Relaxed structures from a DFT study of N2O adsorbed on bare Mo(110)

They can include metastable forms and reference structures, such as a clean host or a free molecule. Learned potentials proposed many of the starting structures, and made any amorphous part.

A slab (Mo64N2O), relaxed in r2SCAN+rVV10 with the first 32 atoms held:
67
Lattice="10.8912 0 0 -3.6304 10.2683 0 0 0 24" pbc="T T F"
Mo 0.908 1.284 5
Mo 3.63 1.284 5
Mo 6.353 1.284 5
Mo 9.076 1.284 5
Mo 0 3.851 5
Mo 2.723 3.851 5
Mo 5.446 3.851 5
Mo 8.168 3.851 5
Mo -0.908 6.418 5
Mo 1.815 6.418 5
Mo 4.538 6.418 5
Mo 7.261 6.418 5
Mo -1.815 8.985 5
Mo 0.908 8.985 5
Mo 3.63 8.985 5
Mo 6.353 8.985 5
Mo 0 0 7.223
Mo 2.723 0 7.223
Mo 5.446 0 7.223
Mo 8.168 0 7.223
Mo -0.908 2.567 7.223
Mo 1.815 2.567 7.223
Mo 4.538 2.567 7.223
Mo 7.261 2.567 7.223
Mo -1.815 5.134 7.223
Mo 0.908 5.134 7.223
Mo 3.63 5.134 7.223
Mo 6.353 5.134 7.223
Mo -2.723 7.701 7.223
Mo 0 7.701 7.223
Mo 2.723 7.701 7.223
Mo 5.446 7.701 7.223
Mo 0.92 1.28 9.444
Mo 3.635 1.281 9.437
Mo 9.093 1.306 9.426
Mo 1.787 6.386 9.416
Mo -1.813 8.979 9.448
Mo 3.627 8.982 9.445
Mo 6.373 1.274 9.48
Mo -0.004 3.846 9.457
Mo 2.727 3.849 9.452
Mo 5.454 3.847 9.46
Mo 8.156 3.862 9.467
Mo -0.915 6.416 9.46
Mo 4.527 6.43 9.473
Mo 7.244 6.425 9.462
Mo 0.914 8.971 9.473
Mo 6.345 8.989 9.458
Mo -0.876 2.584 11.546
Mo 0.065 0.012 11.58
Mo 5.384 0.034 11.636
Mo 8.293 0.109 11.63
Mo 4.537 2.545 11.584
Mo 1.842 2.568 11.585
Mo 7.238 2.58 11.642
Mo -1.815 5.141 11.592
Mo 0.898 5.14 11.58
Mo 3.628 5.123 11.577
Mo 6.34 5.133 11.594
Mo 2.675 7.595 11.622
Mo -0.005 7.684 11.586
Mo 8.134 7.702 11.588
Mo -0.922 10.262 11.589
Mo 5.451 7.742 11.686
N 3.921 8.663 12.895
N 3.236 9.827 13.092
O 7.736 0.657 13.492

A slab (Mo64N2O), relaxed in r2SCAN+rVV10 with the first 32 atoms held:
67
Lattice="10.8912 0 0 -3.6304 10.2683 0 0 0 24" pbc="T T F"
Mo 0.908 1.284 5
Mo 3.63 1.284 5
Mo 6.353 1.284 5
Mo 9.076 1.284 5
Mo 0 3.851 5
Mo 2.723 3.851 5
Mo 5.446 3.851 5
Mo 8.168 3.851 5
Mo -0.908 6.418 5
Mo 1.815 6.418 5
Mo 4.538 6.418 5
Mo 7.261 6.418 5
Mo -1.815 8.985 5
Mo 0.908 8.985 5
Mo 3.63 8.985 5
Mo 6.353 8.985 5
Mo 0 0 7.223
Mo 2.723 0 7.223
Mo 5.446 0 7.223
Mo 8.168 0 7.223
Mo -0.908 2.567 7.223
Mo 1.815 2.567 7.223
Mo 4.538 2.567 7.223
Mo 7.261 2.567 7.223
Mo -1.815 5.134 7.223
Mo 0.908 5.134 7.223
Mo 3.63 5.134 7.223
Mo 6.353 5.134 7.223
Mo -2.723 7.701 7.223
Mo 0 7.701 7.223
Mo 2.723 7.701 7.223
Mo 5.446 7.701 7.223
Mo 3.63 1.287 9.444
Mo 9.075 1.292 9.44
Mo 5.449 3.851 9.445
Mo 1.794 6.413 9.431
Mo 7.268 6.416 9.435
Mo 0.908 1.281 9.462
Mo 6.367 1.278 9.464
Mo -0.002 3.848 9.459
Mo 2.722 3.851 9.459
Mo 8.169 3.854 9.451
Mo -0.906 6.419 9.453
Mo 4.532 6.421 9.471
Mo -1.817 8.986 9.454
Mo 0.91 8.981 9.463
Mo 3.624 8.978 9.46
Mo 6.336 8.996 9.479
Mo 0.018 0.007 11.594
Mo 2.72 0.003 11.593
Mo 5.376 0.062 11.57
Mo -0.902 2.59 11.571
Mo 1.814 2.57 11.585
Mo 4.54 2.568 11.589
Mo 7.26 2.59 11.587
Mo 3.622 5.12 11.563
Mo 6.359 5.123 11.586
Mo -1.815 5.152 11.583
Mo 0.915 5.158 11.584
Mo 5.522 7.63 11.61
Mo 0.03 7.699 11.59
Mo 8.163 7.704 11.585
Mo 8.204 0.078 11.705
Mo 2.705 7.717 11.664
N 4.1 8.551 12.909
O 8.393 0.057 13.828
N 4.379 9.103 14.078

A slab (Mo64N2O), relaxed in r2SCAN+rVV10 with the first 32 atoms held:
67
Lattice="10.8912 0 0 -3.6304 10.2683 0 0 0 24" pbc="T T F"
Mo 0.908 1.284 5
Mo 3.63 1.284 5
Mo 6.353 1.284 5
Mo 9.076 1.284 5
Mo 0 3.851 5
Mo 2.723 3.851 5
Mo 5.446 3.851 5
Mo 8.168 3.851 5
Mo -0.908 6.418 5
Mo 1.815 6.418 5
Mo 4.538 6.418 5
Mo 7.261 6.418 5
Mo -1.815 8.985 5
Mo 0.908 8.985 5
Mo 3.63 8.985 5
Mo 6.353 8.985 5
Mo 0 0 7.223
Mo 2.723 0 7.223
Mo 5.446 0 7.223
Mo 8.168 0 7.223
Mo -0.908 2.567 7.223
Mo 1.815 2.567 7.223
Mo 4.538 2.567 7.223
Mo 7.261 2.567 7.223
Mo -1.815 5.134 7.223
Mo 0.908 5.134 7.223
Mo 3.63 5.134 7.223
Mo 6.353 5.134 7.223
Mo -2.723 7.701 7.223
Mo 0 7.701 7.223
Mo 2.723 7.701 7.223
Mo 5.446 7.701 7.223
Mo 3.628 1.273 9.429
Mo 0.902 8.987 9.448
Mo 6.373 8.989 9.428
Mo 0.911 1.285 9.46
Mo 6.34 1.28 9.457
Mo 9.08 1.285 9.454
Mo 2.736 3.837 9.453
Mo 5.441 3.845 9.465
Mo 8.176 3.847 9.456
Mo 0.007 3.861 9.468
Mo -0.913 6.422 9.45
Mo 1.816 6.421 9.47
Mo 4.544 6.413 9.473
Mo 7.265 6.418 9.45
Mo -1.816 8.985 9.45
Mo 3.645 8.983 9.455
Mo 2.736 0.013 11.586
Mo 5.429 0.016 11.577
Mo 8.17 0.003 11.562
Mo 7.355 2.49 11.585
Mo -0.894 2.557 11.596
Mo 1.833 2.565 11.569
Mo 0.903 5.141 11.583
Mo 6.437 5.052 11.645
Mo 9.055 5.121 11.598
Mo -0.079 7.71 11.597
Mo 2.606 7.749 11.643
Mo 8.163 7.669 11.598
Mo 7.261 10.237 11.574
Mo 4.535 2.605 11.664
Mo 3.601 5.183 11.705
Mo 5.435 7.645 11.66
O 5.024 4.178 12.818
N 4.13 6.977 12.99
N 3.042 6.469 13.38

A slab (Mo64N2O), relaxed in rev-vdW-DF2 with the first 32 atoms held:
67
Lattice="10.9054 0 0 -3.6351 10.2817 0 0 0 24.0312" pbc="T T F"
Mo 0.909 1.286 5.007
Mo 3.635 1.286 5.007
Mo 6.361 1.286 5.007
Mo 9.088 1.286 5.007
Mo 0 3.856 5.007
Mo 2.727 3.856 5.007
Mo 5.453 3.856 5.007
Mo 8.179 3.856 5.007
Mo -0.909 6.426 5.007
Mo 1.817 6.426 5.007
Mo 4.544 6.426 5.007
Mo 7.27 6.426 5.007
Mo -1.817 8.997 5.007
Mo 0.909 8.997 5.007
Mo 3.635 8.997 5.007
Mo 6.361 8.997 5.007
Mo 0 0 7.232
Mo 2.727 0 7.232
Mo 5.453 0 7.232
Mo 8.179 0 7.232
Mo -0.909 2.57 7.232
Mo 1.817 2.57 7.232
Mo 4.544 2.57 7.232
Mo 7.27 2.57 7.232
Mo -1.817 5.141 7.232
Mo 0.909 5.141 7.232
Mo 3.635 5.141 7.232
Mo 6.361 5.141 7.232
Mo -2.727 7.711 7.232
Mo 0 7.711 7.232
Mo 2.727 7.711 7.232
Mo 5.453 7.711 7.232
Mo 5.443 3.863 9.443
Mo 1.803 6.405 9.435
Mo 0.917 1.288 9.471
Mo 3.642 1.288 9.458
Mo 6.383 1.27 9.502
Mo 9.103 1.305 9.452
Mo 0.015 3.85 9.456
Mo 2.731 3.854 9.463
Mo 8.186 3.854 9.474
Mo -0.914 6.426 9.464
Mo 4.533 6.432 9.482
Mo 7.266 6.421 9.452
Mo -1.813 8.993 9.452
Mo 0.92 8.988 9.484
Mo 3.643 8.991 9.467
Mo 6.353 9.002 9.492
Mo 1.801 2.564 11.599
Mo 4.541 2.574 11.615
Mo 7.181 2.664 11.621
Mo 0.914 5.132 11.579
Mo 3.631 5.103 11.59
Mo 6.358 5.144 11.612
Mo -1.824 5.166 11.575
Mo -2.714 7.703 11.619
Mo -0.018 7.687 11.592
Mo 2.69 7.667 11.612
Mo -3.51 10.23 11.589
Mo -0.886 10.269 11.618
Mo 5.402 0.042 11.672
Mo 8.296 0.059 11.705
Mo 10.005 2.518 11.662
Mo 5.513 7.679 11.668
O 8.52 1.754 12.831
N 4.171 8.631 12.932
N 3.077 9.365 12.952

A slab (Mo64N2O), relaxed in vdW-DF2 with the first 32 atoms held:
67
Lattice="11.1831 0 0 -3.7277 10.5435 0 0 0 24.6432" pbc="T T F"
Mo 0.932 1.318 5.134
Mo 3.727 1.318 5.134
Mo 6.523 1.318 5.134
Mo 9.319 1.318 5.134
Mo 0 3.954 5.134
Mo 2.796 3.954 5.134
Mo 5.592 3.954 5.134
Mo 8.387 3.954 5.134
Mo -0.932 6.59 5.134
Mo 1.864 6.59 5.134
Mo 4.66 6.59 5.134
Mo 7.456 6.59 5.134
Mo -1.864 9.226 5.134
Mo 0.932 9.226 5.134
Mo 3.727 9.226 5.134
Mo 6.523 9.226 5.134
Mo 0 0 7.417
Mo 2.796 0 7.417
Mo 5.592 0 7.417
Mo 8.387 0 7.417
Mo -0.932 2.636 7.417
Mo 1.864 2.636 7.417
Mo 4.66 2.636 7.417
Mo 7.456 2.636 7.417
Mo -1.864 5.272 7.417
Mo 0.932 5.272 7.417
Mo 3.727 5.272 7.417
Mo 6.523 5.272 7.417
Mo -2.796 7.907 7.417
Mo 0 7.907 7.417
Mo 2.796 7.907 7.417
Mo 5.592 7.907 7.417
Mo 0.944 1.321 9.713
Mo 3.739 1.319 9.706
Mo 9.339 1.338 9.691
Mo 0.014 3.949 9.699
Mo 2.801 3.95 9.707
Mo 5.58 3.963 9.684
Mo 8.391 3.954 9.723
Mo -0.939 6.589 9.71
Mo 1.848 6.566 9.675
Mo 4.65 6.597 9.727
Mo 7.443 6.589 9.697
Mo -1.858 9.222 9.694
Mo 0.944 9.217 9.727
Mo 3.737 9.223 9.709
Mo 6.517 9.23 9.732
Mo 6.547 1.302 9.755
Mo 1.837 2.634 11.901
Mo 4.664 2.638 11.922
Mo 7.336 2.759 11.928
Mo 3.718 5.227 11.886
Mo -1.871 5.306 11.87
Mo 0.932 5.255 11.876
Mo 6.514 5.281 11.916
Mo 2.729 7.829 11.901
Mo -2.793 7.904 11.918
Mo -0.021 7.877 11.887
Mo -3.594 10.495 11.883
Mo -0.9 10.527 11.916
Mo 5.538 0.04 11.976
Mo 8.555 0.086 11.997
Mo -0.903 2.591 11.962
Mo 5.643 7.884 11.967
O 8.727 1.837 13.127
N 4.26 8.879 13.239
N 3.159 9.584 13.262

A slab (Mo64N2O), relaxed in rev-vdW-DF2 with the first 32 atoms held:
67
Lattice="10.9054 0 0 -3.6351 10.2817 0 0 0 24.0312" pbc="T T F"
Mo 0.909 1.286 5.007
Mo 3.635 1.286 5.007
Mo 6.361 1.286 5.007
Mo 9.088 1.286 5.007
Mo 0 3.856 5.007
Mo 2.727 3.856 5.007
Mo 5.453 3.856 5.007
Mo 8.179 3.856 5.007
Mo -0.909 6.426 5.007
Mo 1.817 6.426 5.007
Mo 4.544 6.426 5.007
Mo 7.27 6.426 5.007
Mo -1.817 8.997 5.007
Mo 0.909 8.997 5.007
Mo 3.635 8.997 5.007
Mo 6.361 8.997 5.007
Mo 0 0 7.232
Mo 2.727 0 7.232
Mo 5.453 0 7.232
Mo 8.179 0 7.232
Mo -0.909 2.57 7.232
Mo 1.817 2.57 7.232
Mo 4.544 2.57 7.232
Mo 7.27 2.57 7.232
Mo -1.817 5.141 7.232
Mo 0.909 5.141 7.232
Mo 3.635 5.141 7.232
Mo 6.361 5.141 7.232
Mo -2.727 7.711 7.232
Mo 0 7.711 7.232
Mo 2.727 7.711 7.232
Mo 5.453 7.711 7.232
Mo 3.626 1.26 9.444
Mo 7.285 6.442 9.432
Mo 0.895 8.999 9.448
Mo 6.37 8.99 9.445
Mo 0.905 1.289 9.466
Mo 6.347 1.296 9.508
Mo 9.082 1.291 9.476
Mo -0.007 3.857 9.46
Mo 2.73 3.851 9.481
Mo 5.46 3.856 9.476
Mo 8.167 3.869 9.468
Mo -0.906 6.423 9.467
Mo 1.813 6.435 9.457
Mo 4.556 6.42 9.48
Mo -1.819 8.996 9.47
Mo 3.626 9.004 9.467
Mo 2.757 0.021 11.588
Mo 1.773 2.569 11.604
Mo 4.431 2.587 11.625
Mo 9.989 2.577 11.602
Mo -1.802 5.143 11.6
Mo 0.884 5.148 11.61
Mo 6.408 5.143 11.616
Mo 0.013 7.735 11.591
Mo 2.715 7.72 11.593
Mo 5.444 7.736 11.594
Mo 8.157 7.694 11.581
Mo 4.626 10.216 11.624
Mo -3.634 10.278 11.595
Mo 5.448 0.016 11.68
Mo 3.546 5.223 11.673
Mo 7.306 2.527 11.759
O 6.911 0.81 12.84
N 4.844 4.279 12.944
N 5.926 3.536 12.985

A slab (Mo64N2O), relaxed in vdW-DF2 with the first 32 atoms held:
67
Lattice="11.1831 0 0 -3.7277 10.5435 0 0 0 24.6432" pbc="T T F"
Mo 0.932 1.318 5.134
Mo 3.727 1.318 5.134
Mo 6.523 1.318 5.134
Mo 9.319 1.318 5.134
Mo 0 3.954 5.134
Mo 2.796 3.954 5.134
Mo 5.592 3.954 5.134
Mo 8.387 3.954 5.134
Mo -0.932 6.59 5.134
Mo 1.864 6.59 5.134
Mo 4.66 6.59 5.134
Mo 7.456 6.59 5.134
Mo -1.864 9.226 5.134
Mo 0.932 9.226 5.134
Mo 3.727 9.226 5.134
Mo 6.523 9.226 5.134
Mo 0 0 7.417
Mo 2.796 0 7.417
Mo 5.592 0 7.417
Mo 8.387 0 7.417
Mo -0.932 2.636 7.417
Mo 1.864 2.636 7.417
Mo 4.66 2.636 7.417
Mo 7.456 2.636 7.417
Mo -1.864 5.272 7.417
Mo 0.932 5.272 7.417
Mo 3.727 5.272 7.417
Mo 6.523 5.272 7.417
Mo -2.796 7.907 7.417
Mo 0 7.907 7.417
Mo 2.796 7.907 7.417
Mo 5.592 7.907 7.417
Mo 0.926 1.321 9.713
Mo 3.717 1.289 9.685
Mo 9.309 1.326 9.725
Mo 2.799 3.949 9.723
Mo -0.007 3.955 9.706
Mo 5.599 3.955 9.718
Mo 8.375 3.968 9.709
Mo -0.926 6.587 9.711
Mo 1.864 6.596 9.703
Mo 4.674 6.581 9.727
Mo 7.472 6.61 9.674
Mo -1.865 9.226 9.714
Mo 0.918 9.227 9.691
Mo 3.719 9.234 9.714
Mo 6.531 9.22 9.687
Mo 6.507 1.331 9.751
Mo 2.833 0.009 11.887
Mo 1.816 2.625 11.9
Mo 4.512 2.633 11.915
Mo 10.231 2.653 11.898
Mo -1.847 5.282 11.898
Mo 0.913 5.276 11.908
Mo 6.604 5.287 11.908
Mo 0.018 7.931 11.889
Mo 2.785 7.911 11.89
Mo 5.587 7.94 11.894
Mo 8.363 7.898 11.877
Mo 4.759 10.466 11.927
Mo 7.452 10.538 11.896
Mo 5.572 0.017 11.98
Mo 3.637 5.36 11.978
Mo 7.489 2.604 12.062
O 7.089 0.824 13.137
N 6.058 3.655 13.317
N 4.97 4.373 13.258
